Relaxed crystal structures

LaWN3 (R3c), relaxed in PBE:
{"group": "R3c", "cell": {"a": 5.703, "c": 13.95}, "sites": [["La", "6a", 0, 0, 0.26], ["W", "6a", 0, 0, 0.011], ["N", "18b", 0.5525, 0.0011, 0.2411]]}

LaWN3 (R-3c), no spin, relaxed in PBE:
{"group": "R-3c", "cell": {"a": 5.681, "c": 13.763}, "sites": [["La", "6a", 0, 0, 0.25], ["W", "6b", 0, 0, 0], ["N", "18e", 0.5497, 0, 0.25]]}

La3B2N4 (Immm), relaxed in PBE:
{"group": "Immm", "cell": {"a": 3.642, "b": 6.423, "c": 11.011}, "sites": [["La", "2c", 0.5, 0.5, 0], ["La", "4j", 0.5, 0, 0.2007], ["B", "4g", 0, 0.1421, 0], ["N", "8l", 0, 0.2545, 0.1174]]}

LaHf3N5 (Cmcm), relaxed in PBE:
{"group": "Cmcm", "cell": {"a": 3.243, "b": 10.76, "c": 13.746}, "sites": [["La", "4c", 0, 0.5236, 0.25], ["Hf", "4a", 0, 0, 0], ["Hf", "8f", 0, 0.2665, 0.1112], ["N", "4c", 0, 0.1904, 0.25], ["N", "8f", 0, 0.3674, 0.5508], ["N", "8f", 0, 0.1053, 0.6343]]}

La2Be3Si3N8 (P3), relaxed in PBE:
{"group": "P3", "cell": {"a": 4.865, "c": 9.436}, "sites": [["La", "1c", "2/3", "1/3", 0.255], ["La", "1b", "1/3", "2/3", 0.7061], ["Be", "1a", 0, 0, -0.013], ["Be", "1a", 0, 0, 0.4898], ["Si", "1b", "1/3", "2/3", 0.0572], ["Be", "1b", "1/3", "2/3", 0.4156], ["Si", "1c", "2/3", "1/3", 0.5563], ["Si", "1c", "2/3", "1/3", 0.9193], ["N", "1b", "1/3", "2/3", 0.2365], ["N", "1c", "2/3", "1/3", 0.739], ["N", "3d", 0.3354, 0.0006, -0.0133], ["N", "3d", 0.3378, -0.0019, 0.4917]]}

LaHf2TaN5 (Cmcm), relaxed in PBE:
{"group": "Cmcm", "cell": {"a": 3.224, "b": 10.551, "c": 13.665}, "sites": [["La", "4c", 0, 0.5186, 0.25], ["Ta", "4a", 0, 0, 0], ["Hf", "8f", 0, 0.2601, 0.1088], ["N", "4c", 0, 0.1931, 0.25], ["N", "8f", 0, 0.3675, 0.5511], ["N", "8f", 0, 0.0985, 0.6299]]}

LaHfTa2N5 (Cmcm), relaxed in PBE:
{"group": "Cmcm", "cell": {"a": 3.174, "b": 10.568, "c": 13.444}, "sites": [["La", "4c", 0, 0.5157, 0.25], ["Hf", "4a", 0, 0, 0], ["Ta", "8f", 0, 0.2616, 0.1088], ["N", "4c", 0, 0.209, 0.25], ["N", "8f", 0, 0.3637, 0.5537], ["N", "8f", 0, 0.1079, 0.6366]]}

CaHfTa2N5 (Cmcm), no spin, relaxed in PBE:
{"group": "Cmcm", "cell": {"a": 3.099, "b": 10.489, "c": 13.431}, "sites": [["Ca", "4c", 0, 0.513, 0.25], ["Hf", "4a", 0, 0, 0], ["Ta", "8f", 0, 0.2595, 0.1156], ["N", "4c", 0, 0.1899, 0.25], ["N", "8f", 0, 0.3595, 0.5512], ["N", "8f", 0, 0.1079, 0.637]]}

LaScTa2N5 (Cmcm), relaxed in PBE:
{"group": "Cmcm", "cell": {"a": 3.153, "b": 10.665, "c": 13.296}, "sites": [["La", "4c", 0, 0.5193, 0.25], ["Sc", "4a", 0, 0, 0], ["Ta", "8f", 0, 0.2664, 0.1088], ["N", "4c", 0, 0.2042, 0.25], ["N", "8f", 0, 0.3575, 0.5526], ["N", "8f", 0, 0.1073, 0.6373]]}

La2Sc3Ta4N11 (C2/m), relaxed in PBE:
{"group": "C2/m", "cell": {"a": 10.625, "b": 3.161, "c": 14.939, "beta": 101.71}, "sites": [["La", "4i", 0.584, 0, 0.2281], ["Sc", "2a", 0, 0, 0], ["Sc", "4i", 0.1243, 0, 0.4505], ["Ta", "4i", 0.2927, 0, 0.1013], ["Ta", "4i", 0.368, 0, 0.3608], ["N", "4i", 0.6554, 0, 0.0495], ["N", "4i", 0.9271, 0, 0.1245], ["N", "4i", 0.2688, 0, 0.2277], ["N", "4i", 0.9823, 0, 0.3292], ["N", "4i", 0.751, 0, 0.4048], ["N", "2d", 0, 0.5, 0.5]]}

La2Sc3Ta4N11 (C2/m), no spin, relaxed in PBE:
{"group": "C2/m", "cell": {"a": 10.625, "b": 3.161, "c": 14.939, "beta": 101.71}, "sites": [["La", "4i", 0.584, 0, 0.2281], ["Sc", "2a", 0, 0, 0], ["Sc", "4i", 0.1243, 0, 0.4505], ["Ta", "4i", 0.2927, 0, 0.1013], ["Ta", "4i", 0.368, 0, 0.3608], ["N", "4i", 0.6554, 0, 0.0495], ["N", "4i", 0.9271, 0, 0.1245], ["N", "4i", 0.2688, 0, 0.2277], ["N", "4i", 0.9823, 0, 0.3292], ["N", "4i", 0.751, 0, 0.4048], ["N", "2d", 0, 0.5, 0.5]]}
